Relaxed structures from a DFT study of one In atom on free-standing pristine monolayer 1T-ZrS2

They can include metastable forms and reference structures, such as a clean host or a free molecule. Learned potentials proposed many of the starting structures, and made any amorphous part.

A slab (InS32Zr16, net moment 1 μB), relaxed in r2SCAN+rVV10:
49
Lattice="14.7135 0 0 -7.3568 12.7423 0 0 0 17" pbc="T T F"
S 0.95 2.663 6.082
S 8.26 2.667 6.146
S 11.927 2.671 6.102
S -0.918 5.839 6.12
S 2.776 5.831 6.144
S 10.097 5.832 6.149
S -2.76 9.027 6.117
S 0.923 9.029 6.127
S 4.608 8.995 6.085
S 8.276 8.996 6.102
S -4.575 12.231 6.09
S -0.919 12.234 6.147
S 2.734 12.235 6.093
S 6.445 12.214 6.056
S 4.621 2.667 6.158
S 6.442 5.82 6.151
Zr -0.919 1.623 7.448
Zr 4.571 11.139 7.441
Zr -6.418 11.136 7.452
Zr 2.784 1.612 7.551
Zr 6.433 1.591 7.627
Zr 10.075 1.615 7.553
Zr -2.761 4.788 7.564
Zr 0.919 4.789 7.568
Zr 4.59 4.778 7.618
Zr 8.278 4.783 7.629
Zr 6.432 7.924 7.554
Zr -4.593 7.963 7.569
Zr -0.925 7.966 7.56
Zr 2.751 7.962 7.565
Zr 0.908 11.145 7.565
Zr -2.755 11.151 7.566
S 0.886 0.515 8.976
S 4.572 0.523 9.039
S 8.294 0.522 9.025
S 11.986 0.51 8.983
S -0.925 3.679 8.978
S 2.739 3.704 9.031
S 10.131 3.701 9.033
S -2.762 6.902 9.009
S 0.918 6.903 9.019
S 4.596 6.924 9.024
S 8.267 6.926 9.04
S -4.636 10.108 8.98
S -0.921 10.089 9.014
S 2.788 10.108 8.975
S 6.433 10.127 8.98
S 6.429 3.718 9.059
In 6.423 12.211 10.944

A slab (InS32Zr16, net moment 1 μB), relaxed in r2SCAN+rVV10:
49
Lattice="14.7135 0 0 -7.3568 12.7423 0 0 0 17" pbc="T T F"
S 8.273 8.959 6.045
S -4.543 12.247 6.041
S 6.386 12.24 6.019
S 0.925 2.652 6.132
S -0.927 5.833 6.144
S 2.769 5.833 6.137
S 10.104 5.809 6.139
S -2.757 9.022 6.131
S 0.921 9.037 6.146
S 4.602 9.02 6.132
S -0.897 12.237 6.138
S 2.734 12.241 6.15
S 4.629 2.661 6.156
S 8.277 2.653 6.2
S 11.917 2.662 6.153
S 6.449 5.81 6.155
Zr 8.27 11.149 7.274
Zr 2.78 1.614 7.547
Zr 13.768 1.618 7.527
Zr 10.116 7.934 7.54
Zr -2.734 11.167 7.534
Zr 4.562 11.166 7.526
Zr 6.443 1.602 7.641
Zr 10.103 1.6 7.643
Zr -2.763 4.785 7.608
Zr 0.916 4.79 7.577
Zr 4.594 4.779 7.611
Zr 8.272 4.772 7.641
Zr 6.429 7.932 7.551
Zr -0.922 7.966 7.568
Zr 2.753 7.964 7.573
Zr 0.911 11.146 7.607
S 0.913 0.461 8.942
S -4.667 10.13 8.95
S 6.498 10.131 8.943
S 4.559 0.511 9.021
S 11.987 0.512 9.013
S -0.916 3.691 9.026
S 2.745 3.697 9.025
S -2.776 6.927 9.019
S 0.914 6.907 9.018
S 4.606 6.927 9.024
S 8.273 6.945 9.024
S -0.948 10.092 9.019
S 2.783 10.098 9.025
S 8.273 0.521 9.073
S 6.423 3.725 9.087
S 10.124 3.725 9.075
In -6.432 11.148 10.98

A slab (InS32Zr16, net moment 1 μB), relaxed in r2SCAN+rVV10:
49
Lattice="14.7135 0 0 -7.3568 12.7423 0 0 0 17" pbc="T T F"
S 0.849 2.686 6.09
S 4.592 2.683 6.083
S 8.258 2.685 6.15
S 11.896 2.684 6.144
S -0.976 5.85 6.145
S 6.417 5.849 6.144
S 2.72 5.857 6.125
S -2.803 9.018 6.089
S 0.879 9.047 6.116
S 4.561 9.047 6.119
S 8.246 9.017 6.082
S -4.634 12.222 6.055
S -0.933 12.246 6.102
S 6.371 12.248 6.101
S 2.72 12.252 6.149
S 10.077 5.835 6.159
Zr 2.719 1.643 7.436
Zr 8.213 11.16 7.449
Zr 6.433 1.637 7.549
Zr 13.716 1.639 7.549
Zr 10.076 7.954 7.547
Zr -2.775 11.16 7.456
Zr 10.075 1.611 7.628
Zr 0.881 4.811 7.565
Zr 4.559 4.811 7.564
Zr 8.234 4.806 7.624
Zr 11.918 4.807 7.625
Zr -0.955 7.982 7.566
Zr 2.719 7.989 7.559
Zr 6.393 7.982 7.564
Zr 0.887 11.168 7.567
Zr 4.552 11.167 7.566
S 0.915 0.537 8.98
S 4.524 0.539 8.979
S 8.213 0.549 9.037
S 11.938 0.548 9.032
S -0.941 3.727 9.023
S 2.718 3.702 8.973
S 6.378 3.728 9.022
S -2.804 6.95 9.037
S 0.88 6.925 9.014
S 4.558 6.925 9.017
S 8.24 6.95 9.031
S -4.639 10.146 8.976
S -0.992 10.132 8.981
S 2.72 10.111 9.008
S 6.43 10.132 8.978
S 10.075 3.743 9.058
In -4.643 12.248 10.945
